Relaxed surfaces of ZrNi4As2 (P42/mnm)

Miller indices refer to the conventional cell with roughly a = 7.0 Å, c = 3.7 Å. A slab's termination, or an adsorbate's site, needn't be the most stable one. Unless it was free, the lattice is the bulk crystal's, which may come from another functional.

A (211) slab (20 As, 40 Ni and 10 Zr atoms), relaxed in r2SCAN:
70
Lattice="7.9589 0 0 -3.475 9.6308 0 0 0 26.2178" pbc="T T F"
As 3.975 1.926 7.51
Ni 1.637 9.53 7.714
As -0.021 1.429 7.776
Ni 1.869 2.708 8.193
Ni 2.948 7.058 8.162
As 0.745 7.498 8.277
Ni 1.392 5.229 8.39
Ni -0.413 3.645 8.467
Zr 4.373 4.491 8.511
Zr -1.184 9.489 8.472
Ni -0.985 6.014 8.585
As 5.087 7.296 8.76
Ni 5.91 1.794 8.982
Ni 3.761 9.268 9.068
Ni 3.572 2.007 9.912
As 2.223 3.954 10.1
Ni 1.338 9.37 10.081
As 6.205 3.667 10.356
Ni 0.138 4.99 10.55
Ni -0.223 7.5 10.525
Zr 0.469 1.891 10.65
Ni 5.685 5.964 10.701
Zr 2.723 6.781 10.655
Ni -2.659 8.427 10.888
As 2.738 0.128 11.12
Ni 4.149 4.079 11.378
As 3.253 9.464 11.381
Ni 5.462 1.799 11.537
Ni 1.759 4.277 12.339
Ni 3.056 2.04 12.438
As 0.528 6.278 12.418
As 4.533 5.933 12.755
Ni -1.528 7.282 12.824
Ni 1.466 0.158 13.07
Zr -1.233 4.164 13.109
Ni 4.026 8.169 13.148
Zr 1.009 8.979 13.109
Ni 7.021 1.045 13.394
As 0.96 2.394 13.463
As 4.965 2.05 13.8
Ni 2.437 6.287 13.78
Ni 3.734 4.051 13.878
Ni 0.031 6.528 14.681
Ni 1.343 4.248 14.84
As -1.235 8.494 14.836
As 2.755 8.199 15.098
Ni -3.282 9.531 15.33
Ni -0.192 2.363 15.516
Zr 2.769 1.546 15.563
Zr 5.024 6.436 15.568
Ni 5.716 0.827 15.693
Ni 5.355 3.338 15.668
As -0.712 4.661 15.862
As 3.27 4.374 16.118
Ni 0.679 8.588 16.137
Ni 1.92 6.32 16.306
Ni -1.744 8.691 17.15
Ni -0.417 6.533 17.235
As 0.406 1.031 17.457
Ni 6.478 2.314 17.633
Zr 1.12 3.836 17.707
Zr 3.202 8.469 17.746
Ni 4.1 3.099 17.828
Ni 5.906 4.683 17.751
As 4.748 0.83 17.941
Ni 3.624 5.619 18.025
Ni 2.545 1.269 18.056
As -2.445 6.899 18.442
Ni 0.381 8.428 18.503
As 1.518 6.401 18.708

A (110) slab (12 As, 24 Ni and 6 Zr atoms, net moment 1.7 μB), relaxed in r2SCAN with the first 14 atoms held:
42
Lattice="3.7187 0 0 0 9.9514 0 0 0 28.6603" pbc="T T F"
Ni 0 2.818 12.476
Ni 0 7.133 12.476
Ni 1.859 1.267 13.366
As 0 4.976 13.369
Ni 1.859 8.685 13.366
As 0 0 14.024
Ni 1.859 3.709 14.027
Ni 1.859 6.242 14.027
Ni 0 2.157 14.918
Ni 0 7.794 14.918
Zr 1.859 0 16.185
As 1.859 2.815 16.185
Zr 0 4.976 16.185
As 1.859 7.136 16.185
Ni 0 2.241 7.78
Ni 0 7.71 7.78
As 0 0 8.215
As 0 4.976 8.473
Ni 1.859 3.681 8.568
Ni 1.859 6.27 8.568
Ni 1.859 1.251 9.071
Ni 1.859 8.701 9.071
Ni 0 2.996 10.007
Ni 0 6.956 10.007
Zr 0 0 11.175
As 1.859 2.15 11.206
Zr 1.859 4.976 11.169
As 1.859 7.802 11.206
Ni 0 2.175 17.468
Ni 0 7.776 17.468
As 0 0 18.282
Ni 1.859 3.666 18.398
Ni 1.859 6.286 18.398
As 0 4.976 18.934
Ni 1.859 1.273 19.1
Ni 1.859 8.679 19.1
Ni 0 2.811 20.043
Ni 0 7.14 20.043
Zr 0 0 20.927
Zr 1.859 4.976 20.862
As 1.859 2.179 21.379
As 1.859 7.773 21.379

A (221) slab (20 As, 40 Ni and 10 Zr atoms, net moment 2 μB), relaxed in r2SCAN with the first 28 atoms held:
70
Lattice="9.9514 0 0 4.9757 8.9482 0 0 0 25.0667" pbc="T T F"
Ni 2.818 2.386 10.621
Ni 7.133 2.386 10.621
Zr 4.976 4.636 10.602
As 7.791 4.636 10.602
As 12.112 4.636 10.602
Ni 7.133 6.886 10.583
Ni 12.77 6.886 10.583
Ni 8.685 8.927 10.876
Ni 11.218 8.927 10.876
As 4.976 1.889 11.363
Zr 9.951 6.182 11.636
As 9.951 1.525 11.908
Ni 8.685 3.436 12.395
Ni 11.218 3.436 12.395
Ni 2.157 1.028 12.65
Ni 7.794 1.028 12.65
Ni 7.133 5.477 12.688
Ni 12.77 5.477 12.688
Zr 4.976 7.727 12.669
As 7.791 7.727 12.669
As 12.112 7.727 12.669
Ni 3.709 3.069 12.944
Ni 6.242 3.069 12.944
As 4.976 4.98 13.431
Zr 4.976 0.324 13.703
As 9.951 4.616 13.975
Ni 8.685 6.527 14.463
Ni 11.218 6.527 14.463
As 4.976 4.386 7.684
Zr 4.976 8.839 7.885
As 2.102 1.646 8.313
As 7.849 1.646 8.313
Ni 3.694 6.272 8.37
Ni 6.258 6.272 8.37
Ni 2.909 3.842 8.576
Ni 7.042 3.842 8.576
Ni 7.69 8.325 8.613
Ni 12.213 8.325 8.613
Zr 4.976 1.704 8.7
Ni 8.685 5.907 8.914
Ni 11.217 5.907 8.914
As 9.951 7.852 9.006
Zr 9.951 3.117 9.581
As 4.976 7.363 9.997
Ni 1.277 0.414 10.3
Ni 8.674 0.414 10.3
As 2.79 1.88 14.726
As 7.161 1.88 14.726
Ni 7.766 4.153 14.697
Ni 12.137 4.153 14.697
Ni 7.021 8.526 14.697
Ni 12.882 8.526 14.697
Zr 9.951 1.798 14.787
Ni 3.69 6.108 15.014
Ni 6.262 6.108 15.014
Zr 4.976 3.419 15.754
As 4.976 7.863 15.759
As 9.951 7.641 16.332
Ni 3.716 0.63 16.356
Ni 6.235 0.63 16.356
Zr 9.951 4.85 16.631
Ni 2.036 2.727 16.738
Ni 7.915 2.727 16.738
Ni 7.716 7.182 16.659
Ni 12.187 7.182 16.659
Ni 1.307 0.414 16.875
Ni 8.644 0.414 16.875
As 2.839 4.908 16.909
As 7.112 4.908 16.909
As 9.951 2.196 17.71

A (201) slab (20 As, 40 Ni and 10 Zr atoms, net moment 3.9 μB), relaxed in r2SCAN:
70
Lattice="7.0367 0 0 0 10.2386 0 0 0 27.4627" pbc="T T F"
As 4.985 4.175 7.696
Ni 4.551 1.904 7.779
As 1.825 8.872 7.93
Ni 4.022 9.439 7.983
Zr 3.675 6.602 8.275
Ni 2.435 0.972 8.513
Ni 2.864 3.385 8.572
As 5.796 0.322 8.824
Ni 6.365 5.657 8.907
Ni 5.919 8.206 8.913
As 1.523 5.127 9.21
Zr 6.976 2.789 9.324
Ni 1.132 7.397 9.623
Ni 0.723 9.841 9.768
Ni 4.109 1.906 10.12
Ni 4.565 4.435 10.094
As 5.112 6.718 10.512
Zr 3.533 9.214 10.475
As 1.932 1.361 10.727
Ni 2.353 3.679 10.976
Ni 2.874 6.163 10.968
Ni 5.961 0.661 11.205
Ni 6.446 8.409 11.389
As 5.493 2.96 11.675
Zr 0.086 5.378 11.811
As 1.562 7.812 11.956
Ni 0.611 2.415 12.296
Ni 1.107 10.086 12.296
Ni 4.163 4.671 12.587
Ni 4.6 7.224 12.686
As 5.036 9.506 12.891
Zr 3.495 1.622 13.095
As 2.031 4.029 13.276
Ni 2.401 6.322 13.535
Ni 2.882 8.856 13.614
Ni 6.401 0.882 13.849
Ni 5.92 3.416 13.928
As 5.549 5.708 14.186
Zr 7.013 8.116 14.368
As 1.518 0.231 14.571
Ni 1.081 2.514 14.777
Ni 0.645 5.067 14.876
Ni 4.129 7.323 15.167
Ni 4.625 9.89 15.167
As 5.081 1.925 15.507
Zr 3.605 4.36 15.652
As 1.974 6.777 15.788
Ni 2.927 1.329 16.074
Ni 2.443 9.076 16.258
Ni 6.393 3.574 16.495
Ni 5.871 6.059 16.487
As 5.45 8.376 16.736
Zr 0.015 0.524 16.988
As 1.593 3.019 16.951
Ni 0.59 7.832 17.343
Ni 1.046 5.303 17.369
Ni 4.241 10.135 17.694
Ni 4.65 2.341 17.839
Zr 3.457 6.949 18.139
As 5.042 4.61 18.253
Ni 2.401 1.532 18.55
Ni 2.847 4.08 18.556
As 2.278 9.416 18.639
Ni 6.382 6.352 18.89
Ni 5.953 8.766 18.95
Zr 0.156 3.136 19.187
Ni 0.504 0.299 19.48
As 5.344 0.865 19.532
Ni 1.032 7.833 19.684
As 1.467 5.562 19.766
